Relaxed point defects in Ca3SiO (Pnma)

Each is one defect in a periodic cell, named by the atoms that it adds and removes. Nearby atoms may have rearranged, and its site needn't be the most stable one. Unless it was free, the lattice is the bulk crystal's, which may come from another functional.

One interstitial O atom (Ca48O17Si16), relaxed in r2SCAN:
81
Lattice="-13.2755 0 0 -6.6377 9.3962 6.6563 -6.6377 9.3962 -6.6563" pbc="T T T"
Ca -17.923 9.389 -5.277
Ca -11.406 9.386 -5.193
Ca -14.683 9.048 -4.761
Ca -8.061 9.244 -4.824
Ca -16.359 11.72 -3.704
Ca -9.853 11.736 -3.471
Si -19.921 11.781 -3.371
Si -13.201 6.95 -3.275
Si -6.609 7.028 -3.328
O -16.57 9.373 -3.318
O -9.929 9.396 -3.345
Si -13.262 11.752 -3.315
Ca -10.023 7.054 -3.234
Ca -16.749 7.04 -3.11
Ca -18.402 9.655 -1.887
Ca -8.207 4.698 -1.757
Ca -11.755 9.528 -1.821
Ca -14.851 14.013 -1.751
Ca -14.885 4.639 -1.728
Ca -21.488 14.052 -1.739
Ca -4.928 4.399 -1.586
Ca -11.579 4.574 -1.646
Ca -18.163 13.803 -1.636
Ca -11.527 13.922 -1.594
Ca -8.439 9.417 -1.513
Ca -15.111 9.479 -1.477
Ca -13.229 7.05 -0.152
Ca -6.44 7.053 -0.218
Ca -19.737 16.433 -0.236
Ca -13.177 16.447 -0.153
Si -10.055 2.556 -0.108
Si -3.301 2.353 0.008
O -13.272 4.697 -0.008
O -6.645 4.695 0.005
Si -16.566 7.028 0.016
Si -9.965 7.066 -0.043
O -19.89 9.395 -0.021
O -13.271 9.396 0.008
Si -9.955 11.735 -0.013
Si -16.58 11.751 0.01
O -19.892 14.084 -0.022
O -13.259 14.09 -0.009
Si -23.223 16.389 -0.022
Si -16.555 16.428 0.008
O -19.878 18.764 0.003
Ca -13.366 2.353 0.135
Ca -20.029 11.738 0.181
Ca -13.322 11.737 0.157
Ca -6.956 2.313 0.274
O -9.198 1.215 0.715
Ca -11.449 9.311 1.504
Ca -18.053 9.355 1.453
Ca -14.997 4.855 1.595
Ca -8.36 5.08 1.581
Ca -14.987 14.248 1.58
Ca -21.613 14.307 1.605
Ca -5.05 4.702 1.727
Ca -11.684 4.772 1.731
Ca -18.295 14.135 1.697
Ca -11.673 14.155 1.732
Ca -8.134 9.176 1.807
Ca -14.748 9.248 1.876
Ca -9.828 11.735 3.115
Ca -16.498 11.748 3.169
O -16.586 4.693 3.323
O -9.932 4.692 3.306
Si -13.247 7.026 3.325
Si -6.608 7.031 3.333
O -16.601 9.402 3.348
O -9.96 9.394 3.331
Si -19.947 11.781 3.289
Si -13.315 11.78 3.311
O -16.584 14.095 3.313
O -9.961 14.083 3.329
Ca -16.664 7.049 3.464
Ca -10.089 7.052 3.565
Ca -18.521 9.545 4.704
Ca -11.816 9.658 4.826
Ca -8.487 9.449 5.169
Ca -15.198 9.455 5.302
O -19.874 9.404 6.629
